Relaxed structures from a DFT study of interstitial O at the Σ3 (112)[1-10] symmetric tilt grain boundary in CsCl-type NiAl

They can include metastable forms and reference structures, such as a clean host or a free molecule. Learned potentials proposed many of the starting structures, and made any amorphous part.

A periodic cell (Al88Ni88O), relaxed in r2SCAN with the first 24 atoms held:
177
Lattice="8.0999 4.9602 0 -8.0999 4.9602 0 0 0 25.9508" pbc="T T T"
Al -1.013 0.835 0
Ni -5.063 3.319 0
Ni -1.013 3.319 0
Ni 3.037 3.319 0
Al -5.063 5.794 0
Al -1.012 5.795 0
Al 3.037 5.795 0
Ni -1.012 8.279 0
Al -3.038 2.48 1.306
Al 1.012 2.48 1.306
Ni -7.088 4.926 1.26
Ni -3.038 4.926 1.26
Ni 1.012 4.926 1.26
Ni 5.063 4.926 1.26
Al -3.037 7.44 1.306
Al 1.012 7.44 1.306
Al -3.038 2.48 24.645
Al 1.012 2.48 24.645
Al -3.037 7.44 24.645
Al 1.012 7.44 24.645
Ni -7.088 4.926 24.691
Ni -3.038 4.926 24.691
Ni 1.012 4.926 24.691
Ni 5.063 4.926 24.691
Ni -1.013 1.646 2.346
Ni -5.063 6.608 2.347
Ni -1.012 6.607 2.35
Ni 3.036 6.608 2.348
Al -5.064 4.138 2.377
Al -1.013 4.139 2.378
Al 3.038 4.139 2.378
Al -1.013 9.097 2.377
Al 1.012 0.829 3.545
Ni -3.041 3.332 3.574
Ni 1.014 3.328 3.571
Ni 5.064 3.331 3.577
Al -3.038 5.795 3.556
Al 1.012 5.791 3.556
Al 5.061 5.794 3.553
Ni 1.011 8.286 3.573
Al -1.015 2.494 4.705
Al 3.04 2.495 4.714
Ni -5.068 4.979 4.717
Ni -1.016 4.976 4.726
Ni 3.04 4.978 4.722
Ni 7.088 4.978 4.716
Al -1.011 7.452 4.717
Al 3.035 7.453 4.714
Ni 1.01 1.673 5.849
Al 1.016 4.149 5.886
Al -3.043 4.159 5.894
Al 5.066 4.156 5.899
Ni -3.039 6.648 5.876
Ni 1.014 6.628 5.883
Ni 5.063 6.646 5.866
Al 1.012 9.106 5.89
Al -1.014 0.834 7.039
Al -5.067 5.797 7.039
Al -1.02 5.8 7.05
Al 3.046 5.795 7.048
Ni -5.063 3.306 7.075
Ni -1.017 3.308 7.053
Ni 3.046 3.311 7.078
Ni -1.01 8.271 7.079
Al -3.038 2.503 8.224
Al 1.009 2.485 8.182
Ni -7.092 4.96 8.205
Ni -3.053 4.985 8.22
Ni 1.015 4.975 8.198
Ni 5.071 4.98 8.226
Al -3.037 7.463 8.247
Al 1.015 7.451 8.232
Ni -1.012 1.669 9.358
Al -5.065 4.152 9.387
Al -1.037 4.166 9.364
Al 3.046 4.163 9.405
Ni -5.092 6.613 9.367
Ni -1.005 6.621 9.385
Ni 3.048 6.627 9.369
Al -1.002 9.115 9.395
Ni 0.956 3.353 10.426
Al 1.01 0.834 10.552
Ni -3.039 3.338 10.601
Ni 5.104 3.37 10.634
Al -3.027 5.801 10.573
Al 1.034 5.791 10.567
Al 5.085 5.82 10.567
Ni 1.022 8.277 10.593
Al -1.027 2.501 11.644
Al 3.132 2.457 11.583
Ni -5.053 4.981 11.684
Ni -1.001 4.987 11.686
Ni 7.097 4.998 11.701
Ni 3.098 5.09 11.695
Al -0.989 7.443 11.664
Al 3.049 7.471 11.657
Ni 0.744 1.427 12.974
O 2.084 2.858 12.979
Al -3.039 4.146 12.975
Al 0.92 4.227 12.973
Al 5.107 4.153 12.975
Ni -2.978 6.596 12.974
Ni 1.049 6.608 12.973
Ni 5.053 6.622 12.973
Al 1.038 9.033 12.975
Ni 7.097 4.994 14.245
Al -1.028 2.497 14.305
Ni -5.054 4.976 14.266
Ni -1.001 4.981 14.263
Ni 3.099 5.087 14.252
Al -0.988 7.438 14.285
Al 3.049 7.467 14.293
Al 3.135 2.451 14.369
Ni -3.039 3.335 15.348
Ni 5.106 3.368 15.314
Al 1.009 0.83 15.398
Al -3.026 5.798 15.377
Al 1.034 5.788 15.381
Al 5.085 5.817 15.381
Ni 1.022 8.274 15.355
Ni 0.953 3.35 15.525
Al 3.046 4.16 16.543
Ni -1.013 1.667 16.592
Al -5.065 4.15 16.562
Al -1.039 4.165 16.586
Ni -5.093 6.611 16.584
Ni -1.004 6.62 16.564
Ni 3.048 6.624 16.58
Al -1.001 9.113 16.553
Al -3.038 2.501 17.726
Ni -7.092 4.958 17.746
Ni -3.054 4.983 17.732
Ni 5.072 4.978 17.722
Al 1.015 7.449 17.717
Al -3.038 7.46 17.702
Al 1.008 2.482 17.769
Ni 1.015 4.973 17.751
Al -1.014 0.833 18.911
Ni -5.063 3.304 18.875
Ni -1.018 3.307 18.898
Ni 3.046 3.309 18.871
Al -5.067 5.795 18.911
Al -1.02 5.799 18.9
Al 3.046 5.793 18.901
Ni -1.01 8.269 18.871
Ni 1.01 1.671 20.101
Al 1.016 4.147 20.063
Al -3.044 4.157 20.056
Al 5.066 4.154 20.05
Ni -3.038 6.647 20.073
Ni 1.014 6.627 20.066
Ni 5.062 6.644 20.084
Al 1.012 9.104 20.06
Al -1.015 2.492 21.246
Al 3.04 2.493 21.236
Ni -5.068 4.977 21.233
Ni -1.016 4.974 21.223
Ni 3.04 4.977 21.227
Ni 7.088 4.977 21.233
Al -1.012 7.451 21.233
Al 3.035 7.451 21.236
Al 1.012 0.828 22.405
Ni -3.041 3.331 22.377
Ni 1.014 3.326 22.379
Ni 5.064 3.329 22.373
Al -3.038 5.793 22.395
Al 1.012 5.79 22.395
Al 5.061 5.793 22.398
Ni 1.011 8.285 22.377
Ni -1.013 1.645 23.605
Al -5.063 4.138 23.574
Al -1.014 4.139 23.572
Al 3.038 4.138 23.572
Ni -5.062 6.608 23.604
Ni -1.012 6.607 23.601
Ni 3.036 6.608 23.602
Al -1.013 9.096 23.573

A periodic cell (Al88Ni88O), relaxed in r2SCAN with the first 24 atoms held:
177
Lattice="8.0999 4.9602 0 -8.0999 4.9602 0 0 0 25.9508" pbc="T T T"
Al -1.013 0.835 0
Ni -5.063 3.319 0
Ni -1.013 3.319 0
Ni 3.037 3.319 0
Al -5.063 5.794 0
Al -1.012 5.795 0
Al 3.037 5.795 0
Ni -1.012 8.279 0
Al -3.038 2.48 1.306
Al 1.012 2.48 1.306
Ni -7.088 4.926 1.26
Ni -3.038 4.926 1.26
Ni 1.012 4.926 1.26
Ni 5.063 4.926 1.26
Al -3.037 7.44 1.306
Al 1.012 7.44 1.306
Al -3.038 2.48 24.645
Al 1.012 2.48 24.645
Al -3.037 7.44 24.645
Al 1.012 7.44 24.645
Ni -7.088 4.926 24.691
Ni -3.038 4.926 24.691
Ni 1.012 4.926 24.691
Ni 5.063 4.926 24.691
Ni 3.037 6.606 2.348
Ni -1.014 1.647 2.351
Al -5.063 4.137 2.378
Al -1.012 4.137 2.38
Al 3.037 4.137 2.381
Ni -5.063 6.607 2.352
Ni -1.012 6.607 2.351
Al -1.013 9.098 2.38
Al 1.011 0.831 3.555
Ni -3.037 3.329 3.575
Ni 1.012 3.327 3.579
Ni 5.063 3.327 3.579
Al -3.036 5.791 3.556
Al 1.014 5.79 3.557
Al 5.06 5.79 3.555
Ni 1.011 8.289 3.572
Al -1.012 2.49 4.718
Al 3.037 2.489 4.719
Ni -5.063 4.975 4.721
Ni -1.011 4.975 4.726
Ni 3.038 4.971 4.73
Ni 7.084 4.975 4.725
Al -1.011 7.45 4.718
Al 3.036 7.448 4.711
Ni 1.012 1.674 5.877
Al -3.037 4.149 5.897
Al 1.012 4.148 5.904
Al 5.063 4.148 5.904
Ni -3.035 6.635 5.877
Ni 1.015 6.637 5.873
Ni 5.06 6.638 5.87
Al 1.012 9.107 5.894
Al -5.061 5.789 7.048
Al -1.016 0.829 7.052
Ni -5.062 3.298 7.064
Ni -1.016 3.302 7.08
Ni 3.038 3.298 7.08
Al -1.009 5.789 7.053
Al 3.038 5.787 7.052
Ni -1.008 8.262 7.08
Al -3.045 2.484 8.23
Al 1.007 2.488 8.238
Ni -7.085 4.962 8.21
Ni -3.039 4.965 8.222
Ni 1.011 4.958 8.236
Ni 5.065 4.957 8.234
Al -3.036 7.446 8.242
Al 1.019 7.445 8.234
Ni -1.035 1.656 9.373
Al -5.06 4.131 9.376
Al -1.017 4.149 9.397
Al 3.04 4.149 9.386
Ni -5.073 6.6 9.384
Ni -1 6.614 9.376
Ni 3.039 6.596 9.384
Al -1.001 9.11 9.394
Al 0.989 0.838 10.549
Ni -3.047 3.328 10.597
Ni 1 3.325 10.621
Ni 5.106 3.321 10.626
Al -3.017 5.8 10.571
Al 1.019 5.796 10.575
Al 5.056 5.788 10.582
Ni 1.038 8.303 10.606
Al 3.075 2.573 11.573
Al -0.952 7.468 11.649
Al -1.068 2.509 11.652
Ni -5.026 4.873 11.654
Ni -1.004 5.014 11.7
Ni 3.029 4.984 11.716
Ni 7.091 5.016 11.703
Al 3.041 7.426 11.663
Ni 0.711 1.672 12.976
Al -3.006 4.118 12.975
Al 5.091 4.137 12.975
Al 0.974 4.159 12.975
O -5.355 6.48 12.977
Ni -2.748 6.612 12.973
Ni 1.024 6.601 12.974
Ni 5.033 6.595 12.973
Al 0.976 9.065 12.974
Ni -1.005 5.014 14.248
Ni 3.028 4.985 14.232
Ni 7.09 5.015 14.244
Al -1.069 2.509 14.299
Ni -5.027 4.875 14.293
Al 3.04 7.427 14.287
Al -0.952 7.467 14.3
Al 3.076 2.574 14.379
Ni 0.999 3.325 15.33
Ni 5.107 3.322 15.324
Ni 1.037 8.303 15.343
Al 0.988 0.839 15.402
Ni -3.048 3.328 15.354
Al -3.017 5.8 15.379
Al 1.019 5.797 15.374
Al 5.057 5.788 15.367
Ni -1.036 1.657 16.578
Al -5.06 4.133 16.573
Al -1.018 4.15 16.553
Al 3.04 4.151 16.564
Ni -5.074 6.601 16.567
Ni -0.999 6.615 16.574
Ni 3.039 6.598 16.565
Al -1.002 9.111 16.555
Al -3.045 2.485 17.72
Al 1.007 2.489 17.713
Ni -7.085 4.962 17.74
Ni -3.04 4.966 17.729
Ni 1.011 4.959 17.714
Ni 5.066 4.958 17.717
Al -3.036 7.447 17.708
Al 1.019 7.446 17.715
Al -1.016 0.83 18.899
Ni -5.062 3.299 18.887
Ni -1.017 3.303 18.872
Ni 3.038 3.299 18.869
Al -5.061 5.79 18.902
Al -1.01 5.79 18.896
Al 3.038 5.788 18.897
Ni -1.008 8.263 18.87
Al 1.012 4.148 20.047
Al 5.063 4.148 20.046
Ni 1.011 1.674 20.073
Al -3.037 4.149 20.053
Ni -3.035 6.635 20.073
Ni 1.014 6.637 20.077
Ni 5.06 6.638 20.081
Al 1.011 9.107 20.056
Al -1.013 2.49 21.233
Al 3.038 2.489 21.231
Ni -5.063 4.974 21.229
Ni -1.011 4.975 21.223
Ni 3.038 4.971 21.22
Ni 7.084 4.975 21.224
Al -1.012 7.45 21.232
Al 3.037 7.448 21.239
Al 1.011 0.831 22.395
Ni -3.037 3.328 22.376
Ni 1.013 3.326 22.371
Ni 5.062 3.326 22.371
Al -3.036 5.791 22.394
Al 1.013 5.79 22.394
Al 5.061 5.79 22.396
Ni 1.012 8.288 22.377
Ni -1.013 1.647 23.6
Al -5.063 4.137 23.573
Al -1.012 4.137 23.571
Al 3.037 4.137 23.57
Ni -5.062 6.607 23.599
Ni -1.012 6.607 23.599
Ni 3.037 6.607 23.602
Al -1.013 9.098 23.57

A periodic cell (Al88Ni88O), relaxed in r2SCAN with the first 24 atoms held:
177
Lattice="8.0999 4.9602 0 -8.0999 4.9602 0 0 0 25.9508" pbc="T T T"
Al -1.013 0.835 0
Ni -5.063 3.319 0
Ni -1.013 3.319 0
Ni 3.037 3.319 0
Al -5.063 5.794 0
Al -1.012 5.795 0
Al 3.037 5.795 0
Ni -1.012 8.279 0
Al -3.038 2.48 1.306
Al 1.012 2.48 1.306
Ni -7.088 4.926 1.26
Ni -3.038 4.926 1.26
Ni 1.012 4.926 1.26
Ni 5.063 4.926 1.26
Al -3.037 7.44 1.306
Al 1.012 7.44 1.306
Al -3.038 2.48 24.645
Al 1.012 2.48 24.645
Al -3.037 7.44 24.645
Al 1.012 7.44 24.645
Ni -7.088 4.926 24.691
Ni -3.038 4.926 24.691
Ni 1.012 4.926 24.691
Ni 5.063 4.926 24.691
Ni -1.01 6.61 2.343
Ni -1.016 1.649 2.353
Al -5.06 4.136 2.368
Al -1.012 4.138 2.384
Al 3.038 4.138 2.382
Ni -5.062 6.607 2.352
Ni 3.035 6.607 2.35
Al -1.014 9.1 2.372
Al 1.01 0.832 3.548
Ni -3.041 3.333 3.577
Ni 1.013 3.321 3.584
Ni 5.067 3.335 3.576
Al -3.03 5.796 3.554
Al 1.011 5.785 3.551
Al 5.056 5.796 3.559
Ni 1.014 8.281 3.552
Al -1.018 2.493 4.73
Al 3.047 2.494 4.721
Ni -5.056 4.974 4.692
Ni -1.013 4.973 4.736
Ni 3.035 4.974 4.738
Ni 7.08 4.981 4.709
Al 3.031 7.45 4.715
Al -1.002 7.451 4.704
Al 1.016 9.091 5.834
Ni 1.026 1.671 5.871
Al -3.047 4.163 5.9
Al 1.007 4.155 5.897
Al 5.066 4.163 5.903
Ni 1.011 6.613 5.866
Ni -2.996 6.664 5.864
Ni 5.034 6.655 5.879
Al -1.048 0.833 7.047
Al -5.025 5.788 7.018
Ni -5.078 3.314 7.084
Ni -1.074 3.301 7.111
Ni 3.05 3.302 7.095
Al -1.008 5.777 7.074
Al 3.027 5.789 7.068
Ni -0.989 8.258 7.065
Al 0.954 2.616 8.129
Ni -7.174 4.753 8.071
Al -3.087 2.492 8.249
Ni 5.037 4.969 8.246
Al 1.013 7.395 8.249
Al -2.978 7.461 8.222
Ni -3.047 4.962 8.25
Ni 1.021 4.967 8.286
O 1.405 1.293 9.184
Ni -1.195 1.666 9.418
Al -5.048 4.117 9.424
Ni -0.994 6.596 9.414
Ni 3.023 6.595 9.418
Ni -4.794 6.652 9.434
Al -1.034 9.095 9.413
Al -1.021 4.138 9.455
Al 3.029 4.146 9.451
Ni 5.057 3.305 10.631
Al -2.99 5.773 10.638
Al 1.005 5.827 10.632
Al 5.016 5.78 10.621
Ni 1.021 8.288 10.646
Ni -3.052 3.314 10.661
Al 0.967 0.796 10.814
Ni 0.976 3.46 10.783
Al -1.031 2.486 11.699
Al 3.04 2.496 11.71
Ni -5.045 4.978 11.727
Ni 7.032 4.981 11.704
Al -1.013 7.46 11.694
Al 3.029 7.45 11.705
Ni -1.012 5.02 11.778
Ni 3.017 5.013 11.765
Ni 1.021 1.692 13.039
Al -3.04 4.138 13.016
Al 5.051 4.136 13.003
Ni -3.03 6.611 13.009
Ni 1.007 6.635 13.011
Ni 5.051 6.613 13.004
Al 1.009 9.099 13.023
Al 1.006 4.17 13.058
Ni 7.087 5.029 14.241
Al -1.019 2.514 14.316
Al 3.044 2.514 14.322
Ni -5.068 5.03 14.261
Ni -1.023 5.025 14.284
Ni 3.041 5.026 14.274
Al -1.015 7.468 14.309
Al 3.036 7.471 14.314
Al 1.008 0.847 15.391
Ni -3.039 3.338 15.365
Ni 1.011 3.337 15.376
Ni 5.066 3.341 15.358
Al -3.044 5.809 15.393
Al 1.011 5.812 15.396
Al 5.065 5.808 15.387
Ni 1.01 8.299 15.365
Ni -1.014 1.659 16.582
Al -5.065 4.157 16.561
Al -1.015 4.157 16.571
Al 3.04 4.157 16.567
Ni -5.068 6.617 16.586
Ni -1.017 6.623 16.584
Ni 3.039 6.62 16.585
Al -1.014 9.12 16.555
Al -3.038 2.496 17.727
Al 1.01 2.494 17.73
Ni -7.091 4.971 17.734
Ni -3.041 4.972 17.737
Ni 1.013 4.97 17.736
Ni 5.064 4.973 17.735
Al -3.04 7.457 17.724
Al 1.011 7.455 17.725
Al -1.014 0.836 18.906
Ni -5.064 3.308 18.878
Ni -1.014 3.309 18.884
Ni 3.037 3.307 18.881
Al -5.065 5.795 18.908
Al -1.014 5.797 18.906
Al 3.038 5.796 18.907
Ni -1.014 8.27 18.874
Ni 1.01 1.682 20.086
Al -3.04 4.155 20.058
Al 1.012 4.154 20.058
Al 5.062 4.154 20.056
Ni -3.04 6.642 20.083
Ni 1.012 6.641 20.083
Ni 5.062 6.642 20.085
Al 1.011 9.114 20.055
Al -1.014 2.494 21.24
Al 3.037 2.494 21.239
Ni -5.065 4.978 21.23
Ni -1.014 4.98 21.229
Ni 3.037 4.979 21.23
Ni 7.087 4.979 21.229
Al -1.013 7.455 21.236
Al 3.036 7.454 21.238
Al 1.011 0.832 22.399
Ni -3.039 3.329 22.377
Ni 1.012 3.33 22.378
Ni 5.062 3.329 22.376
Al -3.039 5.793 22.398
Al 1.012 5.793 22.398
Al 5.063 5.792 22.399
Ni 1.012 8.29 22.376
Ni -1.013 1.648 23.602
Al -5.063 4.139 23.573
Al -1.014 4.139 23.573
Al 3.037 4.138 23.574
Ni -5.063 6.608 23.603
Ni -1.013 6.607 23.6
Ni 3.037 6.607 23.602
Al -1.013 9.099 23.573

A periodic cell (Al88Ni88O), relaxed in r2SCAN with the first 24 atoms held:
177
Lattice="8.0999 4.9602 0 -8.0999 4.9602 0 0 0 25.9508" pbc="T T T"
Al -1.013 0.835 0
Ni -5.063 3.319 0
Ni -1.013 3.319 0
Ni 3.037 3.319 0
Al -5.063 5.794 0
Al -1.012 5.795 0
Al 3.037 5.795 0
Ni -1.012 8.279 0
Al -3.038 2.48 1.306
Al 1.012 2.48 1.306
Ni -7.088 4.926 1.26
Ni -3.038 4.926 1.26
Ni 1.012 4.926 1.26
Ni 5.063 4.926 1.26
Al -3.037 7.44 1.306
Al 1.012 7.44 1.306
Al -3.038 2.48 24.645
Al 1.012 2.48 24.645
Al -3.037 7.44 24.645
Al 1.012 7.44 24.645
Ni -7.088 4.926 24.691
Ni -3.038 4.926 24.691
Ni 1.012 4.926 24.691
Ni 5.063 4.926 24.691
Ni -5.062 6.603 2.331
Ni -1.015 6.615 2.348
Ni -1.01 1.657 2.353
Al -5.062 4.135 2.376
Al -1.015 4.144 2.379
Al 3.037 4.14 2.366
Ni 3.037 6.602 2.362
Al -1.008 9.106 2.373
Al 1.018 0.836 3.539
Al -3.039 5.798 3.545
Ni -3.039 3.339 3.584
Ni 1.006 3.338 3.569
Ni 5.07 3.342 3.557
Al 1.003 5.8 3.551
Al 5.073 5.808 3.554
Ni 1.014 8.292 3.585
Al -1.009 2.518 4.732
Al 3.045 2.499 4.665
Ni -5.059 4.981 4.715
Ni -1.028 5.002 4.726
Ni 3.039 4.999 4.692
Ni 7.109 5.004 4.715
Al -1.013 7.476 4.709
Al 3.038 7.467 4.721
Ni 1.051 1.688 5.833
Ni -3.04 6.669 5.842
Al -3.051 4.173 5.909
Al 1.004 4.176 5.884
Al 5.089 4.183 5.863
Ni 1.001 6.669 5.862
Ni 5.066 6.669 5.879
Al 1.018 9.133 5.908
Ni 3.096 3.353 6.91
Al -1.018 0.847 7.042
Al -5.052 5.801 7.043
Al -1.051 5.828 7.047
Al 3.031 5.807 7.041
Ni -5.07 3.311 7.087
Ni -1.056 3.365 7.124
Ni -1.013 8.292 7.079
Al 0.911 2.451 8.098
Ni 0.945 5.097 8.137
Ni 5.08 4.956 8.195
Al -3.033 7.447 8.224
Al 0.994 7.481 8.246
Al -3.052 2.476 8.262
Ni -7.102 4.977 8.257
Ni -3.049 4.956 8.265
Ni -1.024 1.616 9.395
O 1.973 2.942 9.418
Al -5.076 4.084 9.434
Al 3.152 4.253 9.409
Ni -4.888 6.397 9.409
Ni -1.02 6.605 9.398
Ni 2.991 6.604 9.404
Al -1.028 9.088 9.42
Al -1.02 4.138 9.452
Al 0.982 0.786 10.638
Ni -3.056 3.277 10.649
Ni 5.05 3.292 10.646
Al -3.002 5.745 10.649
Al 0.991 5.784 10.607
Al 5.057 5.772 10.611
Ni 0.989 8.25 10.652
Ni 0.848 3.37 10.928
Al -1.083 2.411 11.723
Al 3.045 2.446 11.724
Ni 7.057 4.932 11.734
Ni -5.079 4.977 11.733
Ni 3.032 4.976 11.748
Al -1.024 7.412 11.695
Al 3.02 7.423 11.7
Ni -1.009 4.965 11.781
Ni 1.001 1.635 13.003
Al -3.058 4.113 13.009
Al 5.049 4.113 13.003
Ni -3.023 6.583 13.027
Ni 1.001 6.608 13.006
Ni 5.036 6.587 13.009
Al 1.005 9.082 13.007
Al 1.01 4.147 13.101
Al -1.022 2.496 14.329
Al 3.03 2.483 14.331
Ni -5.071 5 14.261
Ni -1.033 5.005 14.297
Ni 3.045 5.001 14.282
Ni 7.083 5.016 14.252
Al 3.025 7.446 14.313
Al -1.012 7.452 14.309
Al 1.006 0.829 15.386
Ni -3.052 3.32 15.364
Ni 1.004 3.317 15.394
Ni 5.062 3.318 15.355
Al -3.053 5.789 15.4
Al 1.007 5.795 15.399
Al 5.062 5.79 15.394
Ni 1.007 8.283 15.362
Ni -1.017 1.642 16.591
Al -5.071 4.139 16.563
Al -1.023 4.141 16.578
Al 3.037 4.138 16.573
Ni -5.076 6.599 16.595
Ni -1.025 6.608 16.583
Ni 3.036 6.6 16.587
Al -1.019 9.102 16.557
Al -3.042 2.481 17.729
Al 1.006 2.479 17.738
Ni -7.094 4.955 17.732
Ni -3.048 4.958 17.742
Ni 1.009 4.957 17.741
Ni 5.062 4.959 17.739
Al -3.045 7.443 17.726
Al 1.007 7.44 17.724
Al -1.016 0.823 18.911
Ni -5.067 3.295 18.878
Ni -1.019 3.296 18.889
Ni 3.036 3.294 18.887
Al -5.07 5.782 18.912
Al -1.018 5.785 18.908
Al 3.035 5.783 18.909
Ni -1.017 8.257 18.873
Ni 1.008 1.671 20.091
Al -3.043 4.145 20.06
Al 1.009 4.144 20.06
Al 5.061 4.145 20.058
Ni -3.043 6.633 20.087
Ni 1.009 6.631 20.082
Ni 5.059 6.634 20.088
Al 1.008 9.103 20.057
Al -1.016 2.487 21.243
Al 3.034 2.487 21.243
Ni -5.068 4.972 21.233
Ni -1.017 4.972 21.23
Ni 3.035 4.971 21.231
Ni 7.085 4.972 21.233
Al -1.015 7.448 21.236
Al 3.034 7.447 21.239
Al 1.01 0.827 22.401
Ni -3.041 3.325 22.378
Ni 1.01 3.326 22.38
Ni 5.062 3.325 22.377
Al -3.04 5.788 22.4
Al 1.01 5.788 22.398
Al 5.06 5.788 22.4
Ni 1.01 8.285 22.378
Ni -1.014 1.645 23.605
Al -5.064 4.135 23.574
Al -1.014 4.136 23.574
Al 3.037 4.136 23.574
Ni -5.063 6.604 23.606
Ni -1.013 6.605 23.602
Ni 3.036 6.605 23.603
Al -1.014 9.096 23.574

A periodic cell (Al88Ni88O), relaxed in r2SCAN with the first 24 atoms held:
177
Lattice="8.0999 4.9602 0 -8.0999 4.9602 0 0 0 25.9508" pbc="T T T"
Al -1.013 0.835 0
Ni -5.063 3.319 0
Ni -1.013 3.319 0
Ni 3.037 3.319 0
Al -5.063 5.794 0
Al -1.012 5.795 0
Al 3.037 5.795 0
Ni -1.012 8.279 0
Al -3.038 2.48 1.306
Al 1.012 2.48 1.306
Ni -7.088 4.926 1.26
Ni -3.038 4.926 1.26
Ni 1.012 4.926 1.26
Ni 5.063 4.926 1.26
Al -3.037 7.44 1.306
Al 1.012 7.44 1.306
Al -3.038 2.48 24.645
Al 1.012 2.48 24.645
Al -3.037 7.44 24.645
Al 1.012 7.44 24.645
Ni -7.088 4.926 24.691
Ni -3.038 4.926 24.691
Ni 1.012 4.926 24.691
Ni 5.063 4.926 24.691
Ni -1.013 1.64 2.334
Ni -5.065 6.608 2.35
Ni 3.038 6.612 2.348
Al -5.069 4.138 2.379
Al -1.012 4.138 2.373
Al 3.038 4.14 2.376
Ni -1.014 6.605 2.356
Al -1.01 9.091 2.379
Al 1.007 0.826 3.546
Al 5.065 5.788 3.54
Ni -3.045 3.329 3.564
Ni 1.019 3.33 3.566
Ni 5.066 3.326 3.577
Al -3.046 5.794 3.553
Al 1.013 5.792 3.562
Ni 1.007 8.278 3.6
Al -1.016 2.485 4.68
Al 3.036 2.502 4.722
Ni -5.08 4.991 4.722
Ni -1.032 4.971 4.714
Ni 3.059 4.987 4.716
Ni 7.085 4.969 4.721
Al -1.012 7.447 4.727
Al 3.033 7.463 4.717
Ni 0.998 1.692 5.844
Ni 5.063 6.631 5.837
Al 1.01 4.149 5.873
Al 5.07 4.143 5.898
Al -3.065 4.153 5.878
Ni -3.047 6.643 5.875
Ni 1.022 6.644 5.906
Al 1.007 9.123 5.92
Ni -1.106 3.265 6.978
Al -1.03 5.786 7.043
Al 3.102 5.812 7.029
Al -1.025 0.818 7.05
Ni -5.058 3.325 7.093
Ni 3.067 3.305 7.114
Al -5.063 5.79 7.055
Ni -1.02 8.262 7.095
Ni 1.105 5.201 8.045
Al 1.028 2.384 8.154
Al -3.048 2.456 8.237
Ni -3.039 4.946 8.211
Ni 5.064 4.923 8.237
Ni -7.1 4.968 8.288
Al -3.026 7.417 8.256
Al 1.016 7.508 8.272
O 0.62 3.765 9.216
Ni -1.112 1.519 9.388
Al -5.048 4.121 9.426
Al -1.125 4.13 9.434
Al 3.071 4.114 9.448
Ni -5.039 6.582 9.392
Ni -1.006 6.579 9.42
Ni 3.034 6.571 9.412
Al -1.016 9.055 9.434
Al 1.012 0.827 10.629
Ni -3.035 3.249 10.639
Ni 5.092 3.268 10.648
Al 5.048 5.739 10.622
Al -3.03 5.751 10.612
Al 1.023 5.813 10.652
Ni 1.023 8.293 10.667
Ni 1.099 3.264 10.999
Al -1.027 2.42 11.701
Al 3.111 2.41 11.725
Ni -5.05 4.941 11.724
Ni 7.089 4.946 11.735
Ni -1 4.979 11.744
Ni 3.032 4.964 11.739
Al -0.998 7.412 11.703
Al 3.043 7.413 11.699
Ni 1.026 1.662 13.023
Al -3.027 4.122 12.995
Al 5.067 4.125 13.006
Ni -3.009 6.596 13.008
Ni 1.02 6.639 13.028
Ni 5.052 6.594 13.003
Al 1.02 9.111 13.014
Al 1.018 4.177 13.112
Ni -5.053 5.042 14.247
Al -1.007 2.519 14.318
Al 3.046 2.523 14.334
Ni -1.023 5.035 14.272
Ni 3.059 5.039 14.273
Ni 7.09 5.036 14.255
Al -1.003 7.481 14.315
Al 3.041 7.484 14.311
Al 1.019 0.853 15.387
Ni -3.036 3.348 15.355
Ni 1.016 3.341 15.402
Ni 5.075 3.348 15.363
Al -3.038 5.816 15.395
Al 1.018 5.817 15.403
Al 5.075 5.816 15.393
Ni 1.018 8.306 15.37
Ni -1.006 1.663 16.588
Al -5.056 4.165 16.558
Al -1.014 4.163 16.571
Al 3.048 4.165 16.572
Ni -5.059 6.623 16.594
Ni -1.013 6.624 16.586
Ni 3.049 6.628 16.582
Al -1.006 9.124 16.561
Al -3.032 2.503 17.725
Al 1.017 2.496 17.739
Ni -7.081 4.972 17.73
Ni -3.036 4.98 17.74
Ni 1.016 4.972 17.74
Ni 5.072 4.981 17.738
Al -3.034 7.463 17.727
Al 1.018 7.457 17.726
Al -1.007 0.84 18.91
Ni -5.058 3.312 18.876
Ni -1.012 3.312 18.886
Ni 3.044 3.313 18.888
Al -5.06 5.799 18.911
Al -1.01 5.8 18.908
Al 3.042 5.801 18.907
Ni -1.008 8.273 18.876
Ni 1.015 1.684 20.09
Al -3.037 4.159 20.059
Al 1.015 4.157 20.06
Al 5.068 4.159 20.058
Ni -3.036 6.647 20.087
Ni 1.015 6.644 20.082
Ni 5.066 6.647 20.084
Al 1.016 9.116 20.056
Al -1.011 2.497 21.241
Al 3.04 2.497 21.242
Ni -5.062 4.981 21.233
Ni -1.012 4.982 21.231
Ni 3.04 4.981 21.23
Ni 7.091 4.982 21.232
Al -1.009 7.457 21.238
Al 3.039 7.457 21.237
Al 1.013 0.834 22.401
Ni -3.037 3.332 22.377
Ni 1.014 3.332 22.379
Ni 5.065 3.332 22.376
Al -3.036 5.794 22.399
Al 1.014 5.795 22.398
Al 5.064 5.795 22.399
Ni 1.015 8.292 22.377
Ni -1.013 1.648 23.603
Al -5.063 4.139 23.574
Al -1.013 4.139 23.574
Al 3.038 4.14 23.574
Ni -5.062 6.608 23.603
Ni -1.012 6.608 23.602
Ni 3.038 6.607 23.602
Al -1.012 9.099 23.574
